Relaxed structures from a DFT study of these cases:
- Rh (Fm-3m)
- pseudomorphic Rh on monolayer h-BN

They can include metastable forms and reference structures, such as a clean host or a free molecule. Learned potentials proposed many of the starting structures, and made any amorphous part.

Whole layers (BNRh, net moment 1.2 μB), relaxed in r2SCAN+rVV10:
3
Lattice="2.4995 0 0 1.2497 2.1646 0 0 0 22" pbc="T T F"
B 2.481 0.011 1.526
N 1.231 0.732 1.518
Rh 1.287 0.7 4.955

Whole layers (BNRh, net moment 1.2 μB), relaxed in r2SCAN+rVV10:
3
Lattice="2.4995 0 0 1.2497 2.1646 0 0 0 22" pbc="T T F"
N 1.263 0.714 1.377
B 1.263 2.157 1.385
Rh 2.474 1.458 4.798

Whole layers (BNRh, net moment 1.2 μB), relaxed in r2SCAN+rVV10:
3
Lattice="2.4995 0 0 1.2497 2.1646 0 0 0 22" pbc="T T F"
N 1.459 0.361 1.491
B 1.459 1.804 1.501
Rh 1.455 1.803 4.868

Whole layers (BNRh, net moment 0.8 μB), relaxed in PBEsol:
3
Lattice="2.5037 0 0 1.2518 2.1683 0 0 0 22.037" pbc="T T F"
B 2.492 0.006 1.538
N 1.241 0.729 1.527
Rh 1.275 0.71 4.948

Whole layers (BNRh, net moment 0.8 μB), relaxed in rev-vdW-DF2:
3
Lattice="2.5093 0 0 1.2547 2.1731 0 0 0 22.0862" pbc="T T F"
B 2.493 0.009 1.533
N 1.239 0.734 1.525
Rh 1.287 0.706 4.973

Whole layers (BNRh2), relaxed in r2SCAN+rVV10:
4
Lattice="2.4995 0 0 1.2497 2.1646 0 0 0 22" pbc="T T F"
N 1.872 0.362 1.66
B 1.872 1.805 1.672
Rh 1.874 0.361 4.844
Rh 3.123 1.083 7.087

Whole layers (BNRh2), relaxed in r2SCAN+rVV10:
4
Lattice="2.4995 0 0 1.2497 2.1646 0 0 0 22" pbc="T T F"
N 1.717 0.272 1.682
B 1.717 1.715 1.694
Rh 1.717 0.271 4.881
Rh 1.716 1.714 7.125

Whole layers (BNRh2), relaxed in PBEsol:
4
Lattice="2.5037 0 0 1.2518 2.1683 0 0 0 22.037" pbc="T T F"
N 1.259 0.715 1.647
B 1.259 2.161 1.664
Rh 1.263 0.719 4.812
Rh 2.515 1.442 7.038

Whole layers (BNRh2), relaxed in rev-vdW-DF2:
4
Lattice="2.5093 0 0 1.2547 2.1731 0 0 0 22.0862" pbc="T T F"
N 1.263 0.719 1.627
B 1.263 2.167 1.638
Rh 1.265 0.719 4.836
Rh 2.52 1.444 7.094

Whole layers (BNRh3), relaxed in r2SCAN+rVV10:
5
Lattice="2.4995 0 0 1.2497 2.1646 0 0 0 22" pbc="T T F"
N 1.258 0.717 1.586
B 1.258 2.16 1.597
Rh 1.26 0.716 4.8
Rh 2.51 1.437 7.064
Rh 1.26 0.716 9.325

Whole layers (BNRh3, net moment 1.1 μB), relaxed in r2SCAN+rVV10:
5
Lattice="2.4995 0 0 1.2497 2.1646 0 0 0 22" pbc="T T F"
B 0.135 0.067 1.618
N 1.385 0.789 1.606
Rh 1.383 0.788 4.826
Rh 2.634 1.51 7.091
Rh 0.134 0.066 9.352

Whole layers (BNRh3), relaxed in PBEsol:
5
Lattice="2.5037 0 0 1.2518 2.1683 0 0 0 22.037" pbc="T T F"
N 1.256 0.72 1.63
B 1.256 2.166 1.646
Rh 1.265 0.715 4.814
Rh 2.516 1.438 7.047
Rh 1.264 2.161 9.276

Whole layers (BNRh3), relaxed in rev-vdW-DF2:
5
Lattice="2.5093 0 0 1.2547 2.1731 0 0 0 22.0862" pbc="T T F"
N 1.26 0.722 1.59
B 1.259 2.171 1.601
Rh 1.266 0.717 4.827
Rh 2.522 1.441 7.094
Rh 1.268 2.165 9.356
